Relaxed point defects in SiPN3 (Cc)

Each is one defect in a periodic cell, named by the atoms that it adds and removes. Nearby atoms may have rearranged, and its site needn't be the most stable one. Unless it was free, the lattice is the bulk crystal's, which may come from another functional.

One N vacancy (N47P16Si16, charge -3), loosely relaxed in r2SCAN:
79
Lattice="0 10.521 0 9.1201 5.2605 0.0422 -0.0435 5.2605 -9.3538" pbc="T T T"
N 6.981 15.189 -8.886
N 2.576 7.272 -8.766
N 7.108 9.948 -8.751
N 2.468 12.508 -8.76
N 6.524 12.481 -8.666
N 1.931 15.066 -8.653
N 6.489 17.767 -8.713
N 1.903 9.8 -8.647
N 4.47 9.17 -8.307
N 9.061 11.742 -8.27
N 4.436 14.289 -8.32
Si 1.499 6.107 -7.973
P 3.03 8.745 -8.027
Si 6.045 8.728 -7.992
P 7.58 11.397 -8.031
P 2.982 13.948 -8.033
Si 6.041 14.047 -8.001
N 8.925 17.016 -8.042
Si 1.362 11.342 -7.919
P 7.413 16.543 -7.726
N 2.634 8.47 -6.421
N 7.14 11.207 -6.431
N 2.532 13.722 -6.429
N 2.037 5.939 -6.328
N 6.508 8.655 -6.32
N 2.003 11.169 -6.297
N 6.493 13.972 -6.344
N 4.614 6.65 -5.951
N -0.015 9.146 -5.925
N 9.049 9.387 -5.948
N 4.521 11.972 -5.94
P 7.704 15.19 -5.918
Si 6.315 17.396 -5.762
Si 1.499 4.41 -5.655
P 3.16 7.015 -5.705
P 7.565 9.723 -5.72
P 3.048 12.278 -5.687
Si 6.088 12.429 -5.662
Si 1.504 9.601 -5.631
N 2.626 7.251 -4.091
N 7.132 9.937 -4.115
N 2.592 12.519 -4.082
N 1.98 4.538 -3.99
N 6.567 7.174 -3.988
N 1.995 9.797 -3.962
N 6.548 12.481 -3.991
N 7.253 15.106 -3.897
N 4.514 9.098 -3.605
N 9.078 11.717 -3.6
N 4.513 14.349 -3.594
N 9.078 17.019 -3.552
Si 6.094 8.696 -3.368
P 7.595 11.381 -3.371
P 3.057 13.973 -3.35
Si 1.52 6.098 -3.324
P 3.063 8.709 -3.347
Si 1.501 11.347 -3.304
Si 6.12 14.045 -3.29
P 7.604 16.57 -3.342
N 2.56 3.225 -1.751
N 7.127 11.155 -1.794
N 1.985 5.937 -1.652
N 7.174 5.906 -1.695
N 2.574 8.474 -1.744
N 6.535 8.584 -1.701
N 1.983 11.199 -1.632
N 6.501 13.878 -1.61
N 9.037 9.346 -1.268
N 4.506 11.936 -1.322
N 4.503 6.674 -1.224
N 9.055 14.556 -1.229
Si 1.479 4.4 -0.962
P 3.033 7.026 -0.99
Si 6.087 7.063 -0.969
Si 1.495 9.654 -0.963
P 7.553 9.709 -1.035
P 3.056 12.298 -1.019
Si 6.077 12.323 -0.953
P 7.585 14.954 -0.996

One N vacancy (N47P16Si16, charge +1), loosely relaxed in r2SCAN:
79
Lattice="0 10.521 0 9.1201 5.2605 0.0422 -0.0435 5.2605 -9.3538" pbc="T T T"
N 2.539 7.294 -8.775
N 7.11 9.944 -8.755
N 2.397 12.564 -8.78
N 7.139 15.175 -8.753
N 1.937 9.822 -8.67
N 1.943 15.106 -8.663
N 6.71 17.754 -8.661
N 6.51 12.466 -8.643
N 4.501 9.032 -8.329
N 9.037 11.766 -8.261
N 4.453 14.296 -8.315
Si 1.474 6.129 -7.981
P 3.033 8.713 -8.029
Si 6.08 8.755 -7.972
Si 1.441 11.326 -7.971
P 7.579 11.387 -8.011
P 2.98 14.006 -8.027
Si 6.029 13.998 -7.963
P 7.683 16.585 -7.994
N 2.587 8.508 -6.429
N 7.117 11.141 -6.412
N 2.55 13.771 -6.43
N 7.188 16.405 -6.405
N 1.961 5.969 -6.32
N 6.512 8.604 -6.304
N 1.894 11.236 -6.318
N 6.494 13.87 -6.296
N 4.51 6.659 -5.98
N 9.044 9.3 -5.972
N 4.462 11.922 -5.984
N 9.051 14.556 -5.981
P 3.052 7.04 -5.697
P 7.588 9.691 -5.681
P 3.013 12.326 -5.703
P 7.595 14.927 -5.664
Si 1.48 4.423 -5.648
Si 6.065 7.052 -5.638
Si 1.487 9.65 -5.64
Si 6.026 12.299 -5.632
N 2.595 7.278 -4.097
N 7.145 9.912 -4.079
N 2.576 12.546 -4.103
N 7.151 15.171 -4.073
N 1.96 4.555 -3.985
N 6.53 7.192 -3.973
N 1.964 9.816 -3.989
N 6.513 12.446 -3.968
N 4.501 9.118 -3.609
N 9.062 11.753 -3.636
N 4.508 14.375 -3.632
N 9.067 17.005 -3.574
P 3.044 8.731 -3.356
P 7.607 11.366 -3.357
P 3.05 13.995 -3.367
Si 1.498 6.114 -3.329
Si 6.064 8.745 -3.298
Si 1.513 11.375 -3.309
Si 6.066 14.002 -3.29
P 7.603 16.632 -3.334
N 2.619 3.231 -1.76
N 2.567 8.494 -1.761
N 7.119 5.875 -1.743
N 1.945 5.955 -1.656
N 7.178 11.123 -1.747
N 2.025 11.22 -1.657
N 6.525 8.59 -1.627
N 6.555 13.855 -1.629
N 4.47 6.665 -1.191
N 9.08 9.29 -1.242
N 4.56 11.923 -1.182
N 9.074 14.591 -1.248
Si 1.531 4.384 -1
P 3.001 7.046 -1.019
Si 1.521 9.689 -0.976
P 7.615 9.662 -1.018
P 3.088 12.302 -1.005
P 7.61 14.962 -1
Si 6.048 7.039 -0.94
Si 6.137 12.302 -0.948

One N vacancy (N47P16Si16, charge -1), relaxed in r2SCAN:
79
Lattice="0 10.521 0 9.1201 5.2605 0.0422 -0.0435 5.2605 -9.3538" pbc="T T T"
N 2.566 7.276 -8.785
N 2.556 12.53 -8.788
N 7.079 15.239 -8.761
N 1.914 9.81 -8.67
N 7.094 9.941 -8.722
N 1.956 15.063 -8.676
N 6.475 17.792 -8.737
N 6.536 12.501 -8.605
N 9.029 17.072 -8.365
N 4.488 14.352 -8.305
N 4.456 9.155 -8.223
N 9.059 11.733 -8.223
Si 1.509 6.094 -7.988
P 2.998 8.741 -8.027
Si 1.435 11.383 -8.012
P 7.584 11.38 -7.991
P 3.031 13.973 -8.05
P 7.537 16.76 -7.973
Si 6.025 8.741 -7.948
Si 6.068 14.068 -7.939
N 2.521 8.462 -6.437
N 7.116 11.128 -6.401
N 1.97 11.204 -6.355
N 2.572 13.731 -6.45
N 2.051 5.923 -6.347
N 6.602 8.504 -6.317
N 6.467 13.946 -6.248
N 4.613 6.657 -6.011
N 4.503 11.929 -5.952
N 8.934 14.827 -5.951
N 9.082 9.345 -5.948
Si 1.529 4.399 -5.669
P 3.144 7.01 -5.726
Si 1.426 9.675 -5.671
P 7.604 9.652 -5.69
P 3.036 12.281 -5.714
Si 6.292 17.281 -5.747
Si 6.058 12.341 -5.623
P 7.454 15.126 -5.528
N 2.64 7.24 -4.119
N 7.154 9.888 -4.088
N 2.579 12.515 -4.107
N 1.983 4.536 -4.002
N 6.568 7.13 -3.99
N 1.949 9.785 -4.008
N 6.535 12.442 -3.958
N 7.237 15.081 -3.859
N 4.511 9.095 -3.631
N 9.08 11.722 -3.611
N 4.506 14.342 -3.618
N 9.071 17.007 -3.543
P 3.052 8.708 -3.388
P 7.612 11.347 -3.352
P 3.044 13.966 -3.367
Si 1.53 6.093 -3.338
Si 6.08 8.684 -3.34
Si 1.509 11.344 -3.315
P 7.614 16.608 -3.256
Si 6.066 13.983 -3.245
N 2.562 3.219 -1.77
N 2.573 8.473 -1.784
N 7.141 11.145 -1.759
N 2.006 5.936 -1.671
N 7.17 5.903 -1.657
N 1.981 11.191 -1.651
N 6.531 8.599 -1.646
N 6.491 13.885 -1.593
N 4.529 6.677 -1.258
N 9.047 9.323 -1.262
N 4.497 11.931 -1.334
N 9.049 14.553 -1.221
Si 1.493 4.403 -0.982
P 3.059 7.034 -1.028
Si 1.503 9.641 -0.979
P 7.585 9.707 -0.99
P 3.043 12.295 -1.033
Si 6.054 12.318 -0.988
P 7.591 14.945 -0.959
Si 6.084 7.078 -0.914

One N vacancy (N47P16Si16, charge -2, atomic moments summing to 0.5 μB), loosely relaxed in r2SCAN:
79
Lattice="0 10.521 0 9.1201 5.2605 0.0422 -0.0435 5.2605 -9.3538" pbc="T T T"
N 2.591 7.27 -8.765
N 7.104 9.982 -8.785
N 2.455 12.495 -8.757
N 6.976 15.233 -8.805
N 6.551 12.501 -8.682
N 1.933 15.054 -8.653
N 6.501 17.818 -8.718
N 1.883 9.79 -8.635
N 4.454 9.195 -8.334
N 9.08 11.743 -8.275
N 4.429 14.263 -8.294
Si 1.515 6.099 -7.976
P 3.025 8.746 -8.03
Si 6.027 8.796 -8.018
P 7.6 11.415 -8.042
P 2.971 13.93 -8.021
Si 6.031 14.036 -7.981
N 8.91 16.989 -7.982
Si 1.358 11.331 -7.907
P 7.374 16.656 -7.742
N 2.653 8.46 -6.421
N 7.146 11.205 -6.445
N 2.518 13.7 -6.422
N 2.044 5.925 -6.328
N 6.485 8.709 -6.341
N 1.981 11.144 -6.283
N 6.494 13.906 -6.33
N 4.613 6.646 -5.973
N 9.048 9.378 -5.952
N 4.502 11.938 -5.941
Si 6.26 6.996 -5.803
N 0.017 9.006 -5.847
P 7.729 14.997 -5.782
P 3.154 7.004 -5.706
P 7.577 9.745 -5.719
P 3.031 12.26 -5.679
Si 6.067 12.371 -5.656
Si 1.498 4.399 -5.649
Si 1.523 9.567 -5.612
N 2.642 7.238 -4.091
N 7.135 9.953 -4.112
N 2.595 12.509 -4.074
N 1.968 4.529 -3.985
N 6.591 7.214 -4.038
N 2.01 9.783 -3.951
N 6.55 12.48 -3.991
N 7.194 15.154 -4.035
N 4.523 9.091 -3.599
N 9.087 11.723 -3.586
N 4.502 14.357 -3.607
N 9.092 16.99 -3.592
Si 6.104 8.727 -3.354
P 7.608 11.389 -3.36
P 3.048 13.969 -3.352
P 7.61 16.612 -3.386
Si 1.528 6.092 -3.32
P 3.075 8.695 -3.337
Si 1.517 11.332 -3.303
Si 6.099 14.04 -3.324
N 2.555 3.222 -1.751
N 7.152 5.908 -1.76
N 7.134 11.168 -1.776
N 2.578 8.462 -1.739
N 6.536 8.613 -1.679
N 6.523 13.898 -1.652
N 1.99 5.922 -1.649
N 1.995 11.197 -1.632
N 4.518 11.958 -1.321
N 9.062 14.578 -1.257
N 4.506 6.672 -1.214
N 9.026 9.351 -1.225
Si 1.477 4.393 -0.955
P 3.032 7.012 -0.985
Si 6.085 7.077 -0.979
Si 1.507 9.651 -0.966
P 7.554 9.734 -0.987
P 3.062 12.301 -1.019
Si 6.085 12.347 -0.971
P 7.597 14.976 -1.026

One N vacancy (N47P16Si16, charge -4, atomic moments summing to 0.4 μB), loosely relaxed in r2SCAN:
79
Lattice="0 10.521 0 9.1201 5.2605 0.0422 -0.0435 5.2605 -9.3538" pbc="T T T"
N 6.998 15.173 -8.875
N 2.565 7.273 -8.766
N 2.511 12.515 -8.768
N 1.923 9.803 -8.662
N 7.106 9.938 -8.734
N 6.498 12.467 -8.659
N 1.927 15.068 -8.653
N 6.484 17.77 -8.682
N 4.465 9.167 -8.29
N 9.046 11.741 -8.271
N 4.441 14.32 -8.33
N 8.982 17.022 -8.259
Si 1.485 6.109 -7.975
P 3.023 8.746 -8.024
Si 6.037 8.721 -7.96
Si 1.386 11.354 -7.962
P 7.563 11.392 -8.024
P 2.995 13.96 -8.039
Si 6.048 14.055 -8.005
P 7.513 16.635 -7.638
N 2.59 8.481 -6.428
N 7.143 11.196 -6.422
N 2.543 13.734 -6.433
N 6.5 13.934 -6.368
N 2.014 5.946 -6.329
N 6.484 8.654 -6.301
N 1.988 11.191 -6.317
P 7.638 15.295 -5.972
N 4.594 6.685 -5.947
N 9.046 9.37 -5.942
N 4.52 11.964 -5.934
N 9.053 14.483 -5.877
Si 6.34 17.259 -5.793
Si 1.493 4.411 -5.658
P 3.143 7.029 -5.709
P 7.552 9.697 -5.722
P 3.048 12.282 -5.696
Si 6.098 12.426 -5.667
Si 1.463 9.626 -5.643
N 2.602 7.261 -4.095
N 7.137 9.92 -4.11
N 2.589 12.527 -4.089
N 1.989 4.544 -3.995
N 6.577 7.131 -4.003
N 2 9.812 -3.976
N 6.54 12.465 -3.984
N 7.285 15.087 -3.812
N 4.517 9.077 -3.606
N 9.068 11.702 -3.594
N 4.523 14.339 -3.586
N 9.082 17.032 -3.512
P 3.058 8.714 -3.359
Si 6.102 8.659 -3.391
P 7.583 11.363 -3.363
P 3.063 13.975 -3.35
Si 1.514 6.099 -3.325
Si 1.505 11.355 -3.302
Si 6.135 14.035 -3.275
P 7.612 16.55 -3.313
N 2.562 3.226 -1.752
N 2.571 8.481 -1.752
N 7.123 11.144 -1.784
N 1.994 5.941 -1.659
N 7.186 5.911 -1.658
N 6.544 8.571 -1.715
N 1.993 11.198 -1.632
N 6.494 13.864 -1.586
N 4.51 6.68 -1.251
N 9.04 9.337 -1.286
N 4.51 11.934 -1.302
N 9.051 14.557 -1.212
Si 1.472 4.407 -0.965
P 3.044 7.034 -1.003
Si 6.092 7.066 -0.965
Si 1.492 9.655 -0.963
P 7.554 9.698 -1.013
P 3.059 12.299 -1.014
P 7.577 14.949 -0.98
Si 6.087 12.309 -0.92

One Si vacancy (N48P16Si15, charge -4), loosely relaxed in r2SCAN:
79
Lattice="0 10.521 0 9.1201 5.2605 0.0422 -0.0435 5.2605 -9.3538" pbc="T T T"
N 2.769 7.309 -8.795
N 7.102 9.91 -8.777
N 2.644 12.425 -8.756
N 7.104 15.173 -8.758
N 1.922 9.774 -8.668
N 6.5 17.723 -8.653
N 9.033 11.876 -8.582
N 6.354 12.426 -8.632
N 1.864 14.907 -8.604
N 4.457 14.394 -8.281
N 9.051 16.973 -8.255
N 4.484 9.245 -8.203
P 3.038 8.67 -8.055
P 7.687 11.447 -8.116
P 2.975 13.997 -8.058
Si 6.03 8.795 -7.974
Si 1.514 11.326 -7.999
Si 5.999 13.986 -7.98
P 7.575 16.63 -8.024
N 2.584 8.498 -6.424
N 7.179 11.138 -6.418
N 2.59 13.728 -6.422
N 7.11 16.4 -6.426
N 6.534 8.604 -6.316
N 1.982 11.199 -6.326
N 6.532 13.855 -6.319
N 1.913 5.978 -6.148
N 4.485 6.707 -5.944
N 9.059 9.216 -5.874
N 4.514 11.93 -5.904
N 9.056 14.62 -5.893
Si 1.51 4.454 -5.728
P 2.972 6.998 -5.717
Si 1.533 9.642 -5.653
P 7.623 9.692 -5.702
P 3.041 12.305 -5.692
Si 6.097 12.279 -5.658
P 7.585 14.954 -5.683
Si 6.032 7.069 -5.646
N 7.126 9.931 -4.08
N 2.575 12.507 -4.088
N 7.102 15.196 -4.091
N 1.941 4.498 -3.976
N 6.547 7.217 -3.984
N 2.619 7.292 -4.046
N 1.97 9.809 -3.977
N 6.566 12.468 -3.983
N 4.494 9.138 -3.556
N 9.079 11.731 -3.566
N 4.486 14.342 -3.62
N 9.065 16.976 -3.545
Si 1.544 6.082 -3.359
P 3.013 13.966 -3.357
P 3.028 8.722 -3.303
Si 6.06 8.759 -3.292
Si 1.52 11.34 -3.26
P 7.618 11.366 -3.342
Si 6.052 13.998 -3.3
P 7.589 16.634 -3.329
N 2.582 3.227 -1.77
N 7.081 5.871 -1.761
N 1.982 5.938 -1.662
N 2.54 8.507 -1.721
N 7.146 11.135 -1.74
N 6.559 13.855 -1.651
N 6.552 8.592 -1.633
N 2.03 11.219 -1.623
N 4.488 6.72 -1.383
N 4.541 11.957 -1.398
N 9.069 9.344 -1.286
N 9.068 14.629 -1.324
Si 1.526 4.383 -0.978
P 3.027 7.052 -1.025
P 7.613 9.683 -1.002
P 3.088 12.318 -0.955
Si 6.069 12.316 -0.971
P 7.615 14.967 -0.992
Si 6.03 7.047 -0.95
Si 1.475 9.762 -0.821

One Si vacancy (N48P16Si15, charge -3, atomic moments summing to 0.7 μB), loosely relaxed in r2SCAN:
79
Lattice="0 10.521 0 9.1201 5.2605 0.0422 -0.0435 5.2605 -9.3538" pbc="T T T"
N 2.724 7.317 -8.808
N 2.618 12.444 -8.769
N 7.101 15.182 -8.752
N 1.932 9.788 -8.677
N 7.13 9.903 -8.744
N 6.443 12.457 -8.65
N 1.876 14.945 -8.629
N 6.504 17.723 -8.644
N 8.939 11.973 -8.467
N 4.46 14.344 -8.305
N 9.047 16.981 -8.253
N 4.49 9.231 -8.227
P 3.035 8.674 -8.068
P 2.964 14 -8.07
Si 6.02 8.765 -7.955
Si 1.509 11.332 -8.004
P 7.559 11.387 -8.037
Si 6.007 14.014 -7.966
P 7.577 16.633 -8.012
N 2.588 8.5 -6.438
N 7.15 11.122 -6.407
N 2.583 13.737 -6.437
N 7.111 16.397 -6.415
N 6.521 8.591 -6.297
N 1.98 11.203 -6.335
N 6.532 13.856 -6.309
N 1.887 5.987 -6.178
N 4.475 6.687 -5.959
N 9.054 9.232 -5.894
N 4.509 11.934 -5.927
N 9.061 14.61 -5.904
Si 1.511 4.459 -5.728
P 2.963 6.995 -5.737
Si 1.537 9.644 -5.663
P 7.614 9.661 -5.676
P 3.035 12.31 -5.706
P 7.596 14.954 -5.675
Si 6.017 7.048 -5.632
Si 6.074 12.3 -5.633
N 2.619 7.289 -4.066
N 7.128 9.927 -4.072
N 2.583 12.512 -4.102
N 7.117 15.19 -4.079
N 1.946 4.505 -3.989
N 6.54 7.206 -3.97
N 1.974 9.807 -3.988
N 6.564 12.467 -3.971
N 4.499 9.133 -3.576
N 9.082 11.731 -3.571
N 4.493 14.347 -3.623
N 9.074 16.982 -3.558
Si 1.547 6.086 -3.365
P 3.019 13.97 -3.367
P 3.035 8.717 -3.329
Si 6.058 8.756 -3.289
Si 1.531 11.345 -3.28
P 7.624 11.368 -3.334
Si 6.054 14.005 -3.29
P 7.603 16.633 -3.33
N 2.581 3.226 -1.784
N 1.991 5.935 -1.673
N 7.115 5.876 -1.743
N 2.562 8.495 -1.741
N 7.153 11.139 -1.733
N 6.549 8.6 -1.628
N 2.032 11.217 -1.639
N 6.56 13.863 -1.633
N 4.541 11.957 -1.385
N 4.504 6.696 -1.342
N 9.07 9.326 -1.266
N 9.086 14.625 -1.299
Si 1.533 4.384 -0.985
P 3.034 7.041 -1.027
Si 6.048 7.053 -0.968
P 7.616 9.69 -0.997
P 3.083 12.32 -0.963
Si 6.068 12.315 -0.961
P 7.633 14.958 -0.998
Si 1.524 9.73 -0.865

One P vacancy (N48P15Si16, charge -5), loosely relaxed in r2SCAN:
79
Lattice="0 10.521 0 9.1201 5.2605 0.0422 -0.0435 5.2605 -9.3538" pbc="T T T"
N 0.203 11.648 -8.894
N 2.598 7.321 -8.773
N 7.138 9.853 -8.761
N 7.169 14.955 -8.834
N 2.722 12.595 -8.73
N 1.991 15.116 -8.66
N 1.947 9.866 -8.592
N 6.44 12.348 -8.639
N 6.239 17.699 -8.619
N 9.037 11.696 -8.261
N 4.466 9.31 -8.178
N 4.545 14.446 -8.207
P 3.024 8.811 -8.056
Si 1.514 6.164 -8.002
Si 5.993 8.652 -8.009
P 7.56 11.308 -8.041
Si 1.525 11.457 -7.972
P 3.097 14.048 -8.018
Si 6.137 14.028 -7.994
N 2.579 8.527 -6.418
N 7.11 11.085 -6.432
N 2.578 13.8 -6.426
N 1.967 5.998 -6.326
N 6.538 8.563 -6.316
N 1.9 11.29 -6.284
N 6.559 13.802 -6.316
N 7.253 16.346 -6.257
N 4.505 6.7 -5.924
N 9.076 9.334 -5.915
N 4.471 11.945 -5.923
N 9.074 14.441 -5.845
Si 6.157 6.929 -5.75
P 3.058 7.089 -5.69
P 7.58 9.633 -5.697
Si 1.479 9.677 -5.656
P 3.015 12.347 -5.672
Si 6.064 12.29 -5.655
P 7.611 14.962 -5.691
Si 1.519 4.452 -5.631
N 2.542 7.311 -4.08
N 7.138 9.852 -4.098
N 2.539 12.575 -4.101
N 2.038 4.596 -3.989
N 6.493 7.105 -3.999
N 2.001 9.864 -3.986
N 6.532 12.382 -3.993
N 7.206 15.054 -4.003
N 4.544 14.323 -3.673
N 4.513 9.081 -3.642
N 9.043 11.678 -3.555
N 9.032 16.976 -3.568
P 3.047 8.757 -3.356
P 7.566 16.548 -3.36
Si 1.503 6.088 -3.263
Si 6.075 8.645 -3.345
P 7.569 11.293 -3.307
Si 1.482 11.405 -3.298
Si 6.092 13.925 -3.284
P 3.076 13.995 -3.296
N 2.68 3.234 -1.787
N 7.036 11.057 -1.769
N 7.118 5.797 -1.742
N 6.576 8.48 -1.721
N 2.638 8.577 -1.736
N 1.977 6.06 -1.62
N 1.934 11.267 -1.636
N 6.573 13.767 -1.638
N 9.049 9.412 -1.398
N 4.485 11.842 -1.363
N 4.516 6.692 -1.339
N 9.095 14.584 -1.259
P 3.071 12.378 -1.076
Si 6.087 7 -0.973
P 3.079 7.094 -1.012
P 7.548 9.626 -0.969
Si 1.525 9.716 -0.966
P 7.604 14.866 -1.002
Si 6.028 12.222 -0.847
Si 0.873 5.154 -0.518

One P vacancy (N48P15Si16, charge -4, atomic moments summing to 0.7 μB), loosely relaxed in r2SCAN:
79
Lattice="0 10.521 0 9.1201 5.2605 0.0422 -0.0435 5.2605 -9.3538" pbc="T T T"
N 0.205 11.56 -8.966
N 2.601 7.309 -8.762
N 7.134 9.864 -8.758
N 7.226 14.976 -8.817
N 2.62 12.596 -8.744
N 1.996 15.12 -8.656
N 1.943 9.829 -8.585
N 6.452 12.368 -8.639
N 6.267 17.71 -8.628
N 9.037 11.705 -8.263
N 4.546 14.378 -8.253
N 4.468 9.307 -8.183
Si 1.506 6.159 -7.993
Si 6.005 8.654 -8.006
P 3.05 8.768 -8.032
P 7.559 11.318 -8.04
Si 1.576 11.398 -7.967
P 3.088 14.049 -8.017
Si 6.161 14.041 -7.995
N 2.58 8.522 -6.413
N 7.118 11.099 -6.428
N 2.585 13.801 -6.423
N 1.967 5.996 -6.321
N 6.526 8.575 -6.309
N 1.903 11.28 -6.292
N 6.55 13.824 -6.31
N 7.267 16.371 -6.26
N 4.51 6.695 -5.928
N 9.071 9.327 -5.926
N 4.471 11.941 -5.932
N 9.069 14.454 -5.863
Si 6.16 6.94 -5.737
P 3.064 7.078 -5.682
P 7.577 9.642 -5.696
Si 6.064 12.302 -5.656
P 3.022 12.35 -5.664
P 7.608 14.984 -5.688
Si 1.509 4.45 -5.632
Si 1.472 9.666 -5.637
N 2.552 7.313 -4.074
N 7.141 9.863 -4.094
N 2.539 12.581 -4.096
N 2.021 4.594 -3.986
N 6.489 7.12 -3.987
N 1.993 9.867 -3.979
N 6.518 12.393 -3.988
N 7.2 15.063 -4.004
N 4.512 9.096 -3.644
N 9.036 11.7 -3.566
N 4.524 14.336 -3.649
N 9.029 16.977 -3.57
P 3.05 8.767 -3.36
P 7.562 16.557 -3.359
Si 1.49 6.102 -3.293
Si 6.073 8.662 -3.336
P 7.564 11.307 -3.309
Si 1.478 11.412 -3.292
Si 6.082 13.941 -3.281
P 3.059 14.005 -3.278
N 2.637 3.258 -1.759
N 7.056 11.071 -1.76
N 7.129 5.813 -1.737
N 6.538 8.51 -1.696
N 2.633 8.572 -1.74
N 1.965 6.059 -1.634
N 1.939 11.268 -1.63
N 6.566 13.781 -1.639
N 9.04 9.346 -1.429
N 4.485 11.873 -1.368
N 4.503 6.677 -1.295
N 9.093 14.566 -1.235
P 3.068 12.386 -1.07
Si 6.085 7.008 -0.965
P 3.066 7.103 -1.019
P 7.554 9.633 -0.973
Si 1.524 9.721 -0.962
P 7.6 14.875 -0.999
Si 6.033 12.242 -0.851
Si 1 4.985 -0.623

One interstitial N atom (N49P16Si16, charge +1), loosely relaxed in r2SCAN:
81
Lattice="0 10.521 0 9.1201 5.2605 0.0422 -0.0435 5.2605 -9.3538" pbc="T T T"
N 2.579 7.255 -8.768
N 7.156 9.929 -8.769
N 2.516 12.563 -8.793
N 7.103 15.191 -8.761
N 1.905 9.819 -8.676
N 6.566 12.49 -8.667
N 1.957 15.073 -8.671
N 6.494 17.724 -8.649
N 9.069 11.754 -8.277
N 4.483 14.341 -8.319
N 9.025 17.013 -8.281
N 4.474 9.284 -8.177
N 4.498 10.542 -8.111
Si 1.486 6.068 -7.978
P 2.83 8.684 -8.027
Si 6.179 8.748 -7.969
Si 1.468 11.402 -7.99
P 7.604 11.399 -8.019
P 3.026 13.981 -8.041
Si 6.046 14.006 -7.975
P 7.573 16.619 -8.017
N 2.513 8.507 -6.441
N 7.15 11.155 -6.418
N 2.582 13.754 -6.433
N 7.109 16.399 -6.423
N 1.985 5.95 -6.324
N 6.547 8.618 -6.31
N 1.938 11.228 -6.325
N 6.491 13.865 -6.303
N 4.497 6.77 -6.024
N 9.068 9.316 -5.953
N 9.026 14.57 -5.952
N 4.49 11.887 -5.935
P 3.032 7.05 -5.698
P 7.62 9.712 -5.67
P 3.03 12.3 -5.693
P 7.569 14.949 -5.679
Si 1.509 4.401 -5.648
Si 6.063 7.063 -5.637
Si 1.45 9.698 -5.629
Si 6.054 12.306 -5.63
N 2.598 7.283 -4.105
N 7.151 9.933 -4.079
N 2.58 12.549 -4.094
N 7.129 15.192 -4.082
N 1.967 4.563 -3.986
N 6.523 7.206 -3.976
N 1.961 9.824 -3.983
N 6.533 12.467 -3.967
N 4.505 9.133 -3.647
N 9.073 11.764 -3.61
N 4.501 14.385 -3.623
N 9.063 17.016 -3.613
P 3.053 8.742 -3.368
P 3.045 14.002 -3.364
Si 1.509 6.121 -3.321
Si 6.064 8.763 -3.303
Si 1.5 11.382 -3.313
P 7.614 11.386 -3.346
Si 6.065 14.02 -3.299
P 7.603 16.642 -3.35
N 2.589 3.246 -1.755
N 2.607 8.501 -1.768
N 7.158 5.888 -1.748
N 1.98 5.965 -1.655
N 7.157 11.145 -1.745
N 1.99 11.225 -1.65
N 6.521 8.612 -1.637
N 6.539 13.875 -1.629
N 4.516 6.651 -1.25
N 9.058 9.3 -1.276
N 4.524 11.969 -1.271
N 9.089 14.569 -1.293
Si 1.493 4.418 -1.009
P 3.053 7.051 -1.022
Si 6.083 7.056 -0.957
Si 1.529 9.665 -0.984
P 7.602 9.689 -1.008
P 3.059 12.313 -1.046
Si 6.095 12.314 -0.974
P 7.636 14.959 -1.027

One interstitial N atom (N49P16Si16, charge +3), loosely relaxed in r2SCAN:
81
Lattice="0 10.521 0 9.1201 5.2605 0.0422 -0.0435 5.2605 -9.3538" pbc="T T T"
N 2.665 7.339 -8.754
N 7.172 9.922 -8.793
N 2.504 12.547 -8.775
N 7.072 15.183 -8.774
N 1.93 9.873 -8.691
N 6.541 12.43 -8.663
N 1.97 15.095 -8.667
N 6.399 17.753 -8.641
N 4.483 14.312 -8.362
N -0.004 6.524 -8.342
N 8.932 17.039 -8.319
P 7.664 11.385 -8.065
P 3.028 13.984 -8.083
Si 1.541 6.11 -7.984
P 2.821 8.767 -7.971
Si 1.363 11.429 -8.025
Si 6.039 13.978 -8.02
P 7.49 16.615 -8.025
Si 6.249 8.782 -7.908
N 4.539 9.573 -7.716
N 4.076 10.567 -7.037
N 7.199 11.078 -6.459
N 2.423 8.521 -6.424
N 2.659 13.756 -6.431
N 7.035 16.349 -6.437
N 2.019 5.961 -6.329
N 6.661 8.558 -6.286
N 1.739 11.268 -6.308
N 4.461 11.55 -6.251
N 6.413 13.8 -6.322
N 4.485 6.885 -6.057
N 0.031 4.026 -6.01
N 8.943 14.506 -5.988
P 3.023 7.089 -5.688
Si 6.174 12.22 -5.69
P 2.808 12.304 -5.712
P 7.499 14.916 -5.689
Si 1.563 4.438 -5.641
Si 6.053 7.046 -5.628
P 7.707 9.647 -5.649
Si 1.336 9.672 -5.603
N 2.595 7.292 -4.098
N 7.187 9.885 -4.081
N 2.61 12.515 -4.111
N 7.114 15.16 -4.095
N 1.981 4.571 -3.981
N 6.491 7.173 -3.969
N 1.931 9.819 -3.984
N 6.478 12.396 -4.014
N 4.502 9.167 -3.682
N 4.515 14.364 -3.685
N 9.052 11.769 -3.642
N 9.05 17.007 -3.643
P 3.054 8.754 -3.369
P 3.066 14.025 -3.374
P 7.591 16.622 -3.362
Si 1.49 6.139 -3.323
Si 6.051 8.742 -3.308
P 7.611 11.344 -3.35
Si 1.471 11.361 -3.29
Si 6.063 13.984 -3.321
N 2.602 3.265 -1.778
N 7.158 5.862 -1.763
N 2.628 8.513 -1.762
N 7.149 11.125 -1.752
N 1.948 5.984 -1.66
N 6.553 13.849 -1.66
N 6.512 8.584 -1.643
N 1.977 11.255 -1.631
N 9.054 9.28 -1.258
N 4.522 11.961 -1.33
N 9.105 14.558 -1.305
N 4.502 6.612 -1.232
P 3.076 12.342 -1.06
P 7.648 14.935 -1.062
Si 1.487 4.426 -1.027
P 3.046 7.045 -1.033
Si 6.074 7.021 -0.979
Si 1.537 9.675 -0.985
P 7.592 9.667 -1.019
Si 6.082 12.309 -0.991
